Relaxed structures: Cu2CrS4

Sheets with different numbers of (001) layers were taken from layered Cu2CrS4, stacked as in the bulk. Indices refer to the conventional cell of the ordered crystal (I-42m). Each sheet stands free in vacuum, and its atoms and in-plane lattice relaxed.

Cu2CrS4 (I-42m), relaxed in rVV10:
{"group": "I-42m", "cell": {"a": 5.293, "c": 9.961}, "sites": [["Cr", "2a", 0, 0, 0], ["Cu", "4c", 0, 0.5, 0], ["S", "8i", 0.2291, 0.2291, 0.869]]}

A sheet of Cu2CrS4 (I-42m), 1 layer, relaxed in r2SCAN+rVV10:
7
Lattice="5.2146 0 0 0 5.2146 0 0 0 15.6103" pbc="T T F"
S 1.2 1.2 6.527
S 4.015 4.015 6.527
Cr 0 0 7.805
Cu 2.607 0 7.805
Cu 0 2.607 7.805
S 4.015 1.2 9.083
S 1.2 4.015 9.083

A sheet of Cu2CrS4 (I-42m), 1 layer, relaxed in rVV10:
7
Lattice="5.2891 0 0 0 5.2891 0 0 0 15.6103" pbc="T T F"
S 1.213 1.213 6.502
S 4.076 4.076 6.502
Cr 0 0 7.805
Cu 2.645 0 7.805
Cu 0 2.645 7.805
S 4.076 1.213 9.108
S 1.213 4.076 9.108

A sheet of Cu2CrS4 (I-42m), 2 layers, relaxed in r2SCAN+rVV10:
14
Lattice="5.2146 0 0 0 5.2146 0 0 0 20.5906" pbc="T T F"
S 1.202 1.202 6.518
S 4.012 4.012 6.518
Cr 0 0 7.789
Cu 2.607 0 7.8
Cu 0 2.607 7.8
S 4.018 1.196 9.078
S 1.196 4.018 9.078
S 1.411 1.411 11.513
S 3.804 3.804 11.513
Cu 2.607 0 12.791
Cu 0 2.607 12.791
Cr 2.607 2.607 12.801
S 3.81 1.405 14.073
S 1.405 3.81 14.073

A sheet of Cu2CrS4 (I-42m), 2 layers, relaxed in rVV10:
14
Lattice="5.2892 0 0 0 5.2892 0 0 0 20.5906" pbc="T T F"
S 1.216 1.216 6.49
S 4.073 4.073 6.49
Cr 0 0 7.785
Cu 2.645 0 7.795
Cu 0 2.645 7.795
S 4.08 1.209 9.1
S 1.209 4.08 9.1
S 1.436 1.436 11.491
S 3.854 3.854 11.491
Cu 2.645 0 12.796
Cu 0 2.645 12.796
Cr 2.645 2.645 12.806
S 3.861 1.428 14.101
S 1.428 3.861 14.101

A sheet of Cu2CrS4 (I-42m), 3 layers, relaxed in r2SCAN+rVV10:
21
Lattice="5.2145 0 0 0 5.2145 0 0 0 25.571" pbc="T T F"
S 1.203 1.203 6.514
S 4.012 4.012 6.514
Cr 0 0 7.785
Cu 2.607 0 7.796
Cu 0 2.607 7.796
S 4.018 1.196 9.073
S 1.196 4.018 9.073
S 1.408 1.408 11.505
S 3.806 3.806 11.505
Cu 2.607 0 12.786
Cu 0 2.607 12.786
Cr 2.607 2.607 12.786
S 3.806 1.408 14.066
S 1.408 3.806 14.066
S 1.196 1.196 16.498
S 4.018 4.018 16.498
Cr 0 0 17.786
Cu 2.607 0 17.775
Cu 0 2.607 17.775
S 4.012 1.203 19.057
S 1.203 4.012 19.057

A sheet of Cu2CrS4 (I-42m), 3 layers, relaxed in rVV10:
21
Lattice="5.29 0 0 0 5.29 0 0 0 25.571" pbc="T T F"
S 1.216 1.216 6.487
S 4.074 4.074 6.487
Cr 0 0 7.781
Cu 2.645 0 7.792
Cu 0 2.645 7.792
S 4.081 1.209 9.097
S 1.209 4.081 9.097
S 1.433 1.433 11.48
S 3.857 3.857 11.48
Cu 2.645 0 12.786
Cu 0 2.645 12.786
Cr 2.645 2.645 12.786
S 3.857 1.433 14.091
S 1.433 3.857 14.091
S 1.209 1.209 16.474
S 4.081 4.081 16.474
Cr 0 0 17.79
Cu 2.645 0 17.779
Cu 0 2.645 17.779
S 4.074 1.216 19.084
S 1.216 4.074 19.084
